Relaxed structures from a DFT study of these cases:
- the reaction MeSO3H → CH3SO2* + HO* (MeSO3H = methanesulfonic acid) on bare TiN(100)
- the reaction MeSO3H → O3SMe* + H* (by O-H scission, with the H going to the surface's N; MeSO3H = methanesulfonic acid) on bare TiN(100)
- methanesulfonic acid adsorbed on bare TiN(100)

They can include metastable forms and reference structures, such as a clean host or a free molecule. Learned potentials proposed many of the starting structures, and made any amorphous part.

A slab (CH4N52O3STi52), relaxed in r2SCAN+rVV10 with the first 52 atoms held:
113
Lattice="10.77 0 0 0 10.77 0 0 0 25" pbc="T T F"
N 0 0 6
Ti 2.071 0.414 6
N 4.142 0.828 6
Ti 6.214 1.243 6
N 8.285 1.657 6
Ti 10.356 2.071 6
N 1.657 2.485 6
Ti 3.728 2.9 6
N 5.799 3.314 6
Ti 7.87 3.728 6
N 9.942 4.142 6
Ti 1.243 4.557 6
N 3.314 4.971 6
Ti 5.385 5.385 6
N 7.456 5.799 6
Ti 9.527 6.214 6
N 0.828 6.628 6
Ti 2.9 7.042 6
N 4.971 7.456 6
Ti 7.042 7.87 6
N 9.113 8.285 6
Ti 0.414 8.699 6
N 2.485 9.113 6
Ti 4.557 9.527 6
N 6.628 9.942 6
Ti 8.699 10.356 6
Ti 0 0 8.112
N 2.071 0.414 8.112
Ti 4.142 0.828 8.112
N 6.214 1.243 8.112
Ti 8.285 1.657 8.112
N 10.356 2.071 8.112
Ti 1.657 2.485 8.112
N 3.728 2.9 8.112
Ti 5.799 3.314 8.112
N 7.87 3.728 8.112
Ti 9.942 4.142 8.112
N 1.243 4.557 8.112
Ti 3.314 4.971 8.112
N 5.385 5.385 8.112
Ti 7.456 5.799 8.112
N 9.527 6.214 8.112
Ti 0.828 6.628 8.112
N 2.9 7.042 8.112
Ti 4.971 7.456 8.112
N 7.042 7.87 8.112
Ti 9.113 8.285 8.112
N 0.414 8.699 8.112
Ti 2.485 9.113 8.112
N 4.557 9.527 8.112
Ti 6.628 9.942 8.112
N 8.699 10.356 8.112
Ti 2.075 0.414 10.223
N 4.144 0.828 10.242
Ti 6.215 1.231 10.235
N 8.285 1.655 10.241
Ti 10.357 2.068 10.225
N 1.657 2.485 10.24
Ti 3.729 2.899 10.226
N 5.8 3.312 10.241
Ti 7.87 3.728 10.22
N 9.941 4.143 10.241
Ti 1.244 4.557 10.226
N 3.314 4.971 10.24
Ti 5.385 5.387 10.227
N 7.456 5.801 10.238
Ti 9.526 6.224 10.232
N 0.826 6.628 10.242
Ti 2.894 7.043 10.223
N 4.972 7.458 10.238
Ti 7.051 7.883 10.244
N 9.113 8.285 10.244
Ti 0.4 8.696 10.232
N 2.485 9.114 10.243
Ti 4.57 9.531 10.23
N 6.629 9.942 10.245
Ti 8.69 10.344 10.233
N 10.769 10.769 10.241
Ti 0.003 0.003 12.232
Ti 4.142 0.827 12.237
Ti 8.286 1.664 12.233
Ti 1.657 2.485 12.235
Ti 5.798 3.311 12.236
Ti 9.944 4.142 12.234
Ti 3.314 4.968 12.236
Ti 7.459 5.785 12.224
Ti 0.83 6.628 12.237
Ti 4.956 7.457 12.223
Ti 2.482 9.115 12.234
Ti 9.12 8.283 12.287
Ti 6.627 9.949 12.288
N 2.072 0.416 12.393
N 6.213 1.25 12.39
N 10.358 2.073 12.394
N 3.728 2.9 12.394
N 7.871 3.728 12.393
N 1.244 4.555 12.394
N 5.384 5.385 12.406
N 9.528 6.205 12.392
N 2.898 7.041 12.394
N 7.033 7.857 12.383
N 0.421 8.702 12.391
N 4.549 9.524 12.391
N 8.708 10.37 12.356
O 8.947 8.447 14.654
O 6.853 9.827 14.676
H 6.405 7.01 14.772
S 7.707 8.844 15.28
C 6.756 7.435 15.716
H 7.396 6.734 16.247
H 5.919 7.766 16.328
O 8.103 9.398 16.723
H 9.068 9.473 16.752

A slab (CH4N52O3STi52), relaxed in r2SCAN+rVV10 with the first 52 atoms held:
113
Lattice="10.77 0 0 0 10.77 0 0 0 25" pbc="T T F"
N 0 0 6
Ti 2.071 0.414 6
N 4.142 0.828 6
Ti 6.214 1.243 6
N 8.285 1.657 6
Ti 10.356 2.071 6
N 1.657 2.485 6
Ti 3.728 2.9 6
N 5.799 3.314 6
Ti 7.87 3.728 6
N 9.942 4.142 6
Ti 1.243 4.557 6
N 3.314 4.971 6
Ti 5.385 5.385 6
N 7.456 5.799 6
Ti 9.527 6.214 6
N 0.828 6.628 6
Ti 2.9 7.042 6
N 4.971 7.456 6
Ti 7.042 7.87 6
N 9.113 8.285 6
Ti 0.414 8.699 6
N 2.485 9.113 6
Ti 4.557 9.527 6
N 6.628 9.942 6
Ti 8.699 10.356 6
Ti 0 0 8.112
N 2.071 0.414 8.112
Ti 4.142 0.828 8.112
N 6.214 1.243 8.112
Ti 8.285 1.657 8.112
N 10.356 2.071 8.112
Ti 1.657 2.485 8.112
N 3.728 2.9 8.112
Ti 5.799 3.314 8.112
N 7.87 3.728 8.112
Ti 9.942 4.142 8.112
N 1.243 4.557 8.112
Ti 3.314 4.971 8.112
N 5.385 5.385 8.112
Ti 7.456 5.799 8.112
N 9.527 6.214 8.112
Ti 0.828 6.628 8.112
N 2.9 7.042 8.112
Ti 4.971 7.456 8.112
N 7.042 7.87 8.112
Ti 9.113 8.285 8.112
N 0.414 8.699 8.112
Ti 2.485 9.113 8.112
N 4.557 9.527 8.112
Ti 6.628 9.942 8.112
N 8.699 10.356 8.112
Ti 2.055 0.405 10.233
N 4.141 0.828 10.237
Ti 6.218 1.245 10.216
N 8.286 1.655 10.24
Ti 10.357 2.051 10.233
N 1.658 2.484 10.24
Ti 3.732 2.898 10.218
N 5.801 3.314 10.235
Ti 7.87 3.73 10.217
N 9.941 4.141 10.238
Ti 1.241 4.558 10.228
N 3.315 4.97 10.236
Ti 5.387 5.384 10.218
N 7.458 5.8 10.239
Ti 9.526 6.235 10.234
N 0.826 6.629 10.239
Ti 2.893 7.043 10.228
N 4.975 7.457 10.236
Ti 7.058 7.875 10.233
Ti 0.405 8.705 10.22
N 2.482 9.111 10.238
Ti 4.553 9.527 10.229
N 6.63 9.943 10.241
Ti 8.722 10.343 10.221
N 9.116 8.286 10.26
N 0.004 10.767 10.261
Ti 4.147 0.846 12.231
Ti 8.258 1.66 12.241
Ti 1.67 2.505 12.237
Ti 5.801 3.313 12.231
Ti 9.93 4.116 12.231
Ti 3.334 4.968 12.231
Ti 7.458 5.78 12.235
Ti 0.841 6.523 12.224
Ti 4.998 7.447 12.231
Ti 2.59 9.125 12.224
Ti 6.602 9.962 12.243
Ti 10.752 0.113 12.333
Ti 8.999 8.275 12.332
N 8.687 10.365 12.276
N 2.08 0.415 12.383
N 6.21 1.251 12.375
N 10.348 2.087 12.393
N 3.734 2.901 12.387
N 7.863 3.729 12.385
N 1.25 4.546 12.403
N 5.386 5.38 12.387
N 9.53 6.205 12.383
N 2.904 7.038 12.389
N 7.026 7.865 12.393
N 4.565 9.533 12.404
N 0.455 8.672 12.471
H 0.384 8.714 13.492
O 9.154 8.589 14.502
O 10.513 10.621 14.5
S 9.32 9.949 15.082
O 8.118 10.753 15.079
H 10.671 9.054 16.79
C 9.763 9.653 16.765
H 8.938 9.125 17.237
H 9.923 10.618 17.241

A slab (CH4N52O3STi52), relaxed in r2SCAN+rVV10 with the first 52 atoms held:
113
Lattice="10.77 0 0 0 10.77 0 0 0 25" pbc="T T F"
N 0 0 6
Ti 2.071 0.414 6
N 4.142 0.828 6
Ti 6.214 1.243 6
N 8.285 1.657 6
Ti 10.356 2.071 6
N 1.657 2.485 6
Ti 3.728 2.9 6
N 5.799 3.314 6
Ti 7.87 3.728 6
N 9.942 4.142 6
Ti 1.243 4.557 6
N 3.314 4.971 6
Ti 5.385 5.385 6
N 7.456 5.799 6
Ti 9.527 6.214 6
N 0.828 6.628 6
Ti 2.9 7.042 6
N 4.971 7.456 6
Ti 7.042 7.87 6
N 9.113 8.285 6
Ti 0.414 8.699 6
N 2.485 9.113 6
Ti 4.557 9.527 6
N 6.628 9.942 6
Ti 8.699 10.356 6
Ti 0 0 8.112
N 2.071 0.414 8.112
Ti 4.142 0.828 8.112
N 6.214 1.243 8.112
Ti 8.285 1.657 8.112
N 10.356 2.071 8.112
Ti 1.657 2.485 8.112
N 3.728 2.9 8.112
Ti 5.799 3.314 8.112
N 7.87 3.728 8.112
Ti 9.942 4.142 8.112
N 1.243 4.557 8.112
Ti 3.314 4.971 8.112
N 5.385 5.385 8.112
Ti 7.456 5.799 8.112
N 9.527 6.214 8.112
Ti 0.828 6.628 8.112
N 2.9 7.042 8.112
Ti 4.971 7.456 8.112
N 7.042 7.87 8.112
Ti 9.113 8.285 8.112
N 0.414 8.699 8.112
Ti 2.485 9.113 8.112
N 4.557 9.527 8.112
Ti 6.628 9.942 8.112
N 8.699 10.356 8.112
N 0 -0.001 10.241
Ti 2.077 0.414 10.221
N 4.145 0.828 10.243
Ti 6.215 1.229 10.234
N 8.285 1.655 10.241
Ti 10.358 2.069 10.223
N 1.658 2.486 10.239
Ti 3.729 2.899 10.226
N 5.8 3.311 10.241
Ti 7.869 3.727 10.219
N 9.941 4.143 10.24
Ti 1.244 4.559 10.227
N 3.314 4.972 10.24
Ti 5.384 5.387 10.225
N 7.456 5.8 10.238
Ti 9.526 6.223 10.23
N 0.826 6.629 10.242
Ti 2.894 7.044 10.224
N 4.971 7.458 10.24
Ti 7.049 7.883 10.242
N 9.112 8.285 10.233
Ti 0.401 8.696 10.239
N 2.485 9.114 10.245
Ti 4.57 9.53 10.233
N 6.629 9.941 10.248
Ti 8.689 10.347 10.232
Ti 0.008 0.011 12.228
Ti 4.143 0.827 12.239
Ti 8.285 1.664 12.233
Ti 1.659 2.487 12.235
Ti 5.798 3.311 12.235
Ti 9.943 4.141 12.233
Ti 3.316 4.97 12.236
Ti 7.457 5.783 12.224
Ti 0.828 6.628 12.238
Ti 4.962 7.457 12.228
Ti 2.485 9.115 12.24
Ti 9.103 8.277 12.265
Ti 6.63 9.947 12.301
N 2.072 0.419 12.39
N 6.214 1.251 12.385
N 10.359 2.074 12.391
N 3.729 2.901 12.392
N 7.871 3.727 12.391
N 1.244 4.557 12.392
N 5.384 5.383 12.401
N 9.526 6.205 12.389
N 2.898 7.041 12.393
N 7.036 7.855 12.382
N 0.414 8.704 12.423
N 4.548 9.524 12.393
N 8.712 10.369 12.354
O 6.896 9.887 14.627
O 8.988 8.494 14.653
H 6.659 7.12 14.807
H 9.771 9.046 14.833
S 7.717 9.074 15.485
C 6.893 7.554 15.782
H 5.981 7.804 16.322
H 7.54 6.912 16.374
O 8.226 9.652 16.686

A slab (CH4N52O3STi52), relaxed in r2SCAN+rVV10 with the first 52 atoms held:
113
Lattice="10.77 0 0 0 10.77 0 0 0 25" pbc="T T F"
N 0 0 6
Ti 2.071 0.414 6
N 4.142 0.828 6
Ti 6.214 1.243 6
N 8.285 1.657 6
Ti 10.356 2.071 6
N 1.657 2.485 6
Ti 3.728 2.9 6
N 5.799 3.314 6
Ti 7.87 3.728 6
N 9.942 4.142 6
Ti 1.243 4.557 6
N 3.314 4.971 6
Ti 5.385 5.385 6
N 7.456 5.799 6
Ti 9.527 6.214 6
N 0.828 6.628 6
Ti 2.9 7.042 6
N 4.971 7.456 6
Ti 7.042 7.87 6
N 9.113 8.285 6
Ti 0.414 8.699 6
N 2.485 9.113 6
Ti 4.557 9.527 6
N 6.628 9.942 6
Ti 8.699 10.356 6
Ti 0 0 8.112
N 2.071 0.414 8.112
Ti 4.142 0.828 8.112
N 6.214 1.243 8.112
Ti 8.285 1.657 8.112
N 10.356 2.071 8.112
Ti 1.657 2.485 8.112
N 3.728 2.9 8.112
Ti 5.799 3.314 8.112
N 7.87 3.728 8.112
Ti 9.942 4.142 8.112
N 1.243 4.557 8.112
Ti 3.314 4.971 8.112
N 5.385 5.385 8.112
Ti 7.456 5.799 8.112
N 9.527 6.214 8.112
Ti 0.828 6.628 8.112
N 2.9 7.042 8.112
Ti 4.971 7.456 8.112
N 7.042 7.87 8.112
Ti 9.113 8.285 8.112
N 0.414 8.699 8.112
Ti 2.485 9.113 8.112
N 4.557 9.527 8.112
Ti 6.628 9.942 8.112
N 8.699 10.356 8.112
Ti 2.069 0.415 10.218
N 4.142 0.829 10.236
Ti 6.217 1.245 10.225
N 8.287 1.659 10.237
Ti 10.357 2.064 10.214
N 1.656 2.484 10.234
Ti 3.726 2.9 10.219
N 5.8 3.318 10.24
Ti 7.868 3.751 10.234
N 9.942 4.144 10.235
Ti 1.241 4.551 10.216
N 3.317 4.97 10.236
Ti 5.403 5.395 10.234
Ti 9.504 6.227 10.222
N 0.826 6.625 10.235
Ti 2.904 7.041 10.222
N 4.971 7.458 10.236
Ti 7.047 7.867 10.235
Ti 0.394 8.695 10.236
N 2.481 9.112 10.237
Ti 4.565 9.526 10.228
N 6.63 9.943 10.237
Ti 8.699 10.332 10.234
N 10.768 10.766 10.24
N 7.454 5.804 10.267
N 9.109 8.281 10.267
Ti 10.767 0.012 12.237
Ti 4.123 0.831 12.232
Ti 8.299 1.687 12.23
Ti 1.657 2.482 12.23
Ti 5.79 3.298 12.238
Ti 9.965 4.135 12.225
Ti 3.308 4.947 12.229
Ti 0.857 6.614 12.225
Ti 4.854 7.433 12.222
Ti 2.461 9.125 12.231
Ti 6.622 10.063 12.223
Ti 7.486 5.7 12.349
N 9.557 6.192 12.305
Ti 9.219 8.276 12.349
N 2.072 0.418 12.388
N 6.208 1.255 12.4
N 10.363 2.068 12.385
N 3.723 2.898 12.388
N 7.881 3.713 12.399
N 1.246 4.547 12.387
N 5.376 5.386 12.378
N 2.891 7.035 12.4
N 7.025 7.883 12.43
N 0.431 8.702 12.399
N 4.559 9.528 12.383
N 8.696 10.365 12.378
H 6.809 8.025 13.428
O 7.748 5.915 14.513
O 9.117 7.963 14.514
S 8.044 7.199 15.191
O 6.851 7.997 15.411
H 9.613 6.151 16.582
C 8.719 6.747 16.756
H 7.965 6.172 17.29
H 8.958 7.662 17.292

A slab (CH4N52O3STi52), relaxed in r2SCAN+rVV10 with the first 52 atoms held:
113
Lattice="10.77 0 0 0 10.77 0 0 0 25" pbc="T T F"
N 0 0 6
Ti 2.071 0.414 6
N 4.142 0.828 6
Ti 6.214 1.243 6
N 8.285 1.657 6
Ti 10.356 2.071 6
N 1.657 2.485 6
Ti 3.728 2.9 6
N 5.799 3.314 6
Ti 7.87 3.728 6
N 9.942 4.142 6
Ti 1.243 4.557 6
N 3.314 4.971 6
Ti 5.385 5.385 6
N 7.456 5.799 6
Ti 9.527 6.214 6
N 0.828 6.628 6
Ti 2.9 7.042 6
N 4.971 7.456 6
Ti 7.042 7.87 6
N 9.113 8.285 6
Ti 0.414 8.699 6
N 2.485 9.113 6
Ti 4.557 9.527 6
N 6.628 9.942 6
Ti 8.699 10.356 6
Ti 0 0 8.112
N 2.071 0.414 8.112
Ti 4.142 0.828 8.112
N 6.214 1.243 8.112
Ti 8.285 1.657 8.112
N 10.356 2.071 8.112
Ti 1.657 2.485 8.112
N 3.728 2.9 8.112
Ti 5.799 3.314 8.112
N 7.87 3.728 8.112
Ti 9.942 4.142 8.112
N 1.243 4.557 8.112
Ti 3.314 4.971 8.112
N 5.385 5.385 8.112
Ti 7.456 5.799 8.112
N 9.527 6.214 8.112
Ti 0.828 6.628 8.112
N 2.9 7.042 8.112
Ti 4.971 7.456 8.112
N 7.042 7.87 8.112
Ti 9.113 8.285 8.112
N 0.414 8.699 8.112
Ti 2.485 9.113 8.112
N 4.557 9.527 8.112
Ti 6.628 9.942 8.112
N 8.699 10.356 8.112
Ti 2.07 0.409 10.219
N 4.144 0.827 10.236
Ti 6.219 1.253 10.228
N 8.284 1.659 10.243
Ti 10.347 2.07 10.227
N 1.658 2.483 10.238
Ti 3.736 2.9 10.231
N 5.803 3.318 10.241
Ti 7.871 3.741 10.211
N 9.938 4.143 10.244
Ti 1.231 4.555 10.23
N 3.314 4.972 10.238
Ti 5.406 5.387 10.232
Ti 9.509 6.22 10.223
N 0.825 6.627 10.24
Ti 2.897 7.044 10.215
N 4.972 7.457 10.237
Ti 7.059 7.856 10.228
Ti 0.401 8.694 10.223
N 2.482 9.11 10.236
Ti 4.558 9.527 10.216
N 6.629 9.939 10.238
Ti 8.702 10.347 10.235
N 0 10.768 10.24
N 7.457 5.798 10.254
N 9.113 8.287 10.255
Ti 4.142 0.81 12.231
Ti 8.296 1.566 12.232
Ti 1.677 2.474 12.234
Ti 5.709 3.301 12.234
Ti 10.042 4.154 12.239
Ti 3.293 4.982 12.232
Ti 0.834 6.64 12.239
Ti 4.945 7.458 12.229
Ti 2.484 9.111 12.229
Ti 6.62 9.918 12.231
Ti 0.015 10.766 12.236
Ti 7.435 5.915 12.324
N 9.541 6.202 12.282
Ti 9.132 8.308 12.349
N 2.074 0.409 12.387
N 6.211 1.242 12.39
N 10.36 2.068 12.389
N 3.725 2.895 12.401
N 1.25 4.558 12.393
N 5.377 5.384 12.382
N 2.898 7.046 12.384
N 7.017 7.888 12.352
N 0.43 8.7 12.371
N 4.55 9.527 12.385
N 8.701 10.357 12.402
N 7.876 3.699 12.567
H 7.882 3.843 13.585
O 7.676 5.953 14.481
O 9.061 7.983 14.495
S 8.844 6.645 15.094
O 10.029 5.817 15.163
C 8.323 6.991 16.746
H 7.429 7.609 16.702
H 8.118 6.043 17.238
H 9.133 7.516 17.246

A slab (CH4N52O3STi52), relaxed in r2SCAN+rVV10 with the first 52 atoms held:
113
Lattice="10.77 0 0 0 10.77 0 0 0 25" pbc="T T F"
N 0 0 6
Ti 2.071 0.414 6
N 4.142 0.828 6
Ti 6.213 1.243 6
N 8.285 1.657 6
Ti 10.356 2.071 6
N 1.657 2.485 6
Ti 3.728 2.9 6
N 5.799 3.314 6
Ti 7.87 3.728 6
N 9.941 4.142 6
Ti 1.243 4.557 6
N 3.314 4.971 6
Ti 5.385 5.385 6
N 7.456 5.799 6
Ti 9.527 6.213 6
N 0.828 6.628 6
Ti 2.9 7.042 6
N 4.971 7.456 6
Ti 7.042 7.87 6
N 9.113 8.285 6
Ti 0.414 8.699 6
N 2.485 9.113 6
Ti 4.557 9.527 6
N 6.628 9.941 6
Ti 8.699 10.356 6
Ti 0 0 8.112
N 2.071 0.414 8.112
Ti 4.142 0.828 8.112
N 6.213 1.243 8.112
Ti 8.285 1.657 8.112
N 10.356 2.071 8.112
Ti 1.657 2.485 8.112
N 3.728 2.9 8.112
Ti 5.799 3.314 8.112
N 7.87 3.728 8.112
Ti 9.941 4.142 8.112
N 1.243 4.557 8.112
Ti 3.314 4.971 8.112
N 5.385 5.385 8.112
Ti 7.456 5.799 8.112
N 9.527 6.213 8.112
Ti 0.828 6.628 8.112
N 2.9 7.042 8.112
Ti 4.971 7.456 8.112
N 7.042 7.87 8.112
Ti 9.113 8.285 8.112
N 0.414 8.699 8.112
Ti 2.485 9.113 8.112
N 4.557 9.527 8.112
Ti 6.628 9.941 8.112
N 8.699 10.356 8.112
N -0.001 0.002 10.241
Ti 2.067 0.413 10.217
N 4.144 0.829 10.237
Ti 6.23 1.252 10.233
Ti 10.333 2.084 10.22
N 1.655 2.484 10.241
Ti 3.733 2.9 10.229
N 5.803 3.316 10.239
Ti 7.88 3.722 10.22
Ti 1.226 4.552 10.235
N 3.31 4.97 10.236
Ti 5.393 5.384 10.228
N 7.459 5.797 10.239
Ti 9.529 6.191 10.233
N 0.827 6.627 10.239
Ti 2.898 7.042 10.217
N 4.969 7.457 10.236
Ti 7.043 7.868 10.228
N 9.114 8.286 10.238
Ti 0.416 8.697 10.217
N 2.484 9.113 10.235
Ti 4.554 9.528 10.219
N 6.627 9.942 10.24
Ti 8.697 10.376 10.234
N 8.281 1.66 10.26
N 9.939 4.141 10.261
Ti 4.137 0.81 12.231
Ti 1.682 2.465 12.244
Ti 5.696 3.301 12.225
Ti 3.287 4.98 12.231
Ti 7.444 5.903 12.224
Ti 0.828 6.648 12.235
Ti 4.951 7.459 12.231
Ti 9.125 8.311 12.231
Ti 2.484 9.114 12.231
Ti 6.615 9.922 12.238
Ti 0.028 10.766 12.241
Ti 8.305 1.545 12.332
N 10.368 2.063 12.274
Ti 10.055 4.154 12.333
N 2.075 0.406 12.376
N 6.205 1.241 12.382
N 3.721 2.893 12.404
N 1.259 4.561 12.395
N 5.381 5.389 12.389
N 9.525 6.221 12.383
N 2.899 7.047 12.386
N 7.035 7.88 12.403
N 0.422 8.698 12.385
N 4.551 9.526 12.388
N 8.707 10.34 12.393
N 7.83 3.754 12.476
H 7.894 3.715 13.498
O 8.553 1.799 14.5
O 9.905 3.837 14.501
O 0.183 1.677 15.063
S 9.747 2.474 15.076
C 9.313 2.762 16.765
H 8.403 3.357 16.798
H 9.161 1.795 17.238
H 10.14 3.292 17.232

A slab (CH4N52O3STi52), relaxed in r2SCAN+rVV10 with the first 52 atoms held:
113
Lattice="10.77 0 0 0 10.77 0 0 0 25" pbc="T T F"
N 0 0 6
Ti 2.071 0.414 6
N 4.142 0.828 6
Ti 6.214 1.243 6
N 8.285 1.657 6
Ti 10.356 2.071 6
N 1.657 2.485 6
Ti 3.728 2.9 6
N 5.799 3.314 6
Ti 7.87 3.728 6
N 9.942 4.142 6
Ti 1.243 4.557 6
N 3.314 4.971 6
Ti 5.385 5.385 6
N 7.456 5.799 6
Ti 9.527 6.214 6
N 0.828 6.628 6
Ti 2.9 7.042 6
N 4.971 7.456 6
Ti 7.042 7.87 6
N 9.113 8.285 6
Ti 0.414 8.699 6
N 2.485 9.113 6
Ti 4.557 9.527 6
N 6.628 9.942 6
Ti 8.699 10.356 6
Ti 0 0 8.112
N 2.071 0.414 8.112
Ti 4.142 0.828 8.112
N 6.214 1.243 8.112
Ti 8.285 1.657 8.112
N 10.356 2.071 8.112
Ti 1.657 2.485 8.112
N 3.728 2.9 8.112
Ti 5.799 3.314 8.112
N 7.87 3.728 8.112
Ti 9.942 4.142 8.112
N 1.243 4.557 8.112
Ti 3.314 4.971 8.112
N 5.385 5.385 8.112
Ti 7.456 5.799 8.112
N 9.527 6.214 8.112
Ti 0.828 6.628 8.112
N 2.9 7.042 8.112
Ti 4.971 7.456 8.112
N 7.042 7.87 8.112
Ti 9.113 8.285 8.112
N 0.414 8.699 8.112
Ti 2.485 9.113 8.112
N 4.557 9.527 8.112
Ti 6.628 9.942 8.112
N 8.699 10.356 8.112
N 0 0.002 10.238
Ti 2.072 0.424 10.225
N 4.142 0.83 10.241
Ti 6.205 1.269 10.22
N 8.282 1.657 10.238
Ti 10.352 2.073 10.227
N 1.664 2.49 10.244
Ti 3.754 2.925 10.226
Ti 7.836 3.723 10.216
N 9.94 4.142 10.242
Ti 1.271 4.56 10.229
N 7.45 5.796 10.242
Ti 9.524 6.211 10.224
N 0.833 6.628 10.238
Ti 2.925 7.03 10.223
Ti 7.02 7.86 10.229
N 9.109 8.281 10.239
Ti 0.418 8.7 10.226
N 2.489 9.113 10.239
Ti 4.563 9.512 10.231
N 6.625 9.944 10.243
Ti 8.697 10.352 10.228
N 5.798 3.315 10.267
N 3.315 4.973 10.264
Ti 5.371 5.364 10.254
N 4.973 7.448 10.267
Ti -0.001 0 12.234
Ti 4.142 0.829 12.231
Ti 8.286 1.661 12.231
Ti 1.648 2.484 12.235
Ti 9.954 4.148 12.227
Ti 7.46 5.795 12.232
Ti 0.825 6.63 12.228
Ti 9.115 8.282 12.232
Ti 2.483 9.12 12.229
Ti 6.631 9.93 12.234
N 6.218 1.232 12.345
N 3.722 2.89 12.342
N 7.89 3.728 12.331
N 2.873 7.064 12.297
N 2.069 0.419 12.387
N 10.355 2.072 12.389
N 1.231 4.555 12.374
Ti 3.31 4.969 12.379
N 5.404 5.368 12.352
N 9.527 6.212 12.389
Ti 4.964 7.479 12.381
N 7.053 7.872 12.373
N 0.413 8.701 12.391
N 4.553 9.539 12.376
N 8.699 10.355 12.388
Ti 5.807 3.291 12.602
O 5.88 3.202 14.438
O 3.328 5.261 14.456
O 4.77 7.332 14.455
H 5.7 3.981 14.98
S 4.478 5.998 15.146
H 2.787 7.174 16.29
C 3.641 6.582 16.62
H 3.317 5.716 17.195
H 4.339 7.19 17.193

A slab (CH4N52O3STi52), relaxed in r2SCAN+rVV10 with the first 52 atoms held:
113
Lattice="10.77 0 0 0 10.77 0 0 0 25" pbc="T T F"
N 0 0 6
Ti 2.071 0.414 6
N 4.142 0.828 6
Ti 6.214 1.243 6
N 8.285 1.657 6
Ti 10.356 2.071 6
N 1.657 2.485 6
Ti 3.728 2.9 6
N 5.799 3.314 6
Ti 7.87 3.728 6
N 9.942 4.142 6
Ti 1.243 4.557 6
N 3.314 4.971 6
Ti 5.385 5.385 6
N 7.456 5.799 6
Ti 9.527 6.214 6
N 0.828 6.628 6
Ti 2.9 7.042 6
N 4.971 7.456 6
Ti 7.042 7.87 6
N 9.113 8.285 6
Ti 0.414 8.699 6
N 2.485 9.113 6
Ti 4.557 9.527 6
N 6.628 9.942 6
Ti 8.699 10.356 6
Ti 0 0 8.112
N 2.071 0.414 8.112
Ti 4.142 0.828 8.112
N 6.214 1.243 8.112
Ti 8.285 1.657 8.112
N 10.356 2.071 8.112
Ti 1.657 2.485 8.112
N 3.728 2.9 8.112
Ti 5.799 3.314 8.112
N 7.87 3.728 8.112
Ti 9.942 4.142 8.112
N 1.243 4.557 8.112
Ti 3.314 4.971 8.112
N 5.385 5.385 8.112
Ti 7.456 5.799 8.112
N 9.527 6.214 8.112
Ti 0.828 6.628 8.112
N 2.9 7.042 8.112
Ti 4.971 7.456 8.112
N 7.042 7.87 8.112
Ti 9.113 8.285 8.112
N 0.414 8.699 8.112
Ti 2.485 9.113 8.112
N 4.557 9.527 8.112
Ti 6.628 9.942 8.112
N 8.699 10.356 8.112
N 0 0.001 10.238
Ti 2.073 0.424 10.227
N 4.142 0.831 10.241
Ti 6.206 1.267 10.22
N 8.283 1.656 10.24
Ti 10.353 2.074 10.228
N 1.665 2.491 10.245
Ti 3.758 2.927 10.232
Ti 7.834 3.722 10.219
N 9.938 4.142 10.242
Ti 1.267 4.559 10.229
Ti 5.373 5.367 10.237
N 7.452 5.797 10.241
Ti 9.525 6.211 10.224
N 0.834 6.628 10.237
Ti 2.925 7.029 10.232
Ti 7.02 7.86 10.23
N 9.109 8.281 10.239
Ti 0.419 8.7 10.227
N 2.489 9.113 10.237
Ti 4.562 9.515 10.229
N 6.626 9.944 10.245
Ti 8.697 10.352 10.228
N 5.799 3.313 10.263
N 3.315 4.972 10.264
N 4.972 7.45 10.268
Ti 0 0 12.235
Ti 4.146 0.835 12.231
Ti 8.284 1.657 12.233
Ti 1.648 2.486 12.236
Ti 9.948 4.146 12.228
Ti 7.455 5.798 12.233
Ti 0.82 6.626 12.224
Ti 9.115 8.282 12.232
Ti 2.486 9.124 12.226
Ti 6.629 9.925 12.235
N 6.22 1.232 12.343
N 5.405 5.375 12.299
N 2.877 7.059 12.325
N 2.07 0.419 12.388
N 10.355 2.072 12.389
N 3.723 2.891 12.351
N 7.881 3.725 12.351
N 1.231 4.556 12.375
Ti 3.316 4.978 12.375
N 9.527 6.211 12.387
Ti 4.965 7.467 12.389
N 7.053 7.871 12.374
N 0.413 8.701 12.393
N 4.554 9.538 12.376
N 8.699 10.355 12.388
Ti 5.812 3.307 12.598
O 5.766 3.33 14.434
O 3.475 5.144 14.476
O 4.877 7.252 14.455
H 4.96 3.722 14.8
H 2.149 7.541 14.782
S 4.088 6.271 15.32
C 2.619 7.245 15.721
H 1.951 6.621 16.313
H 2.938 8.117 16.291
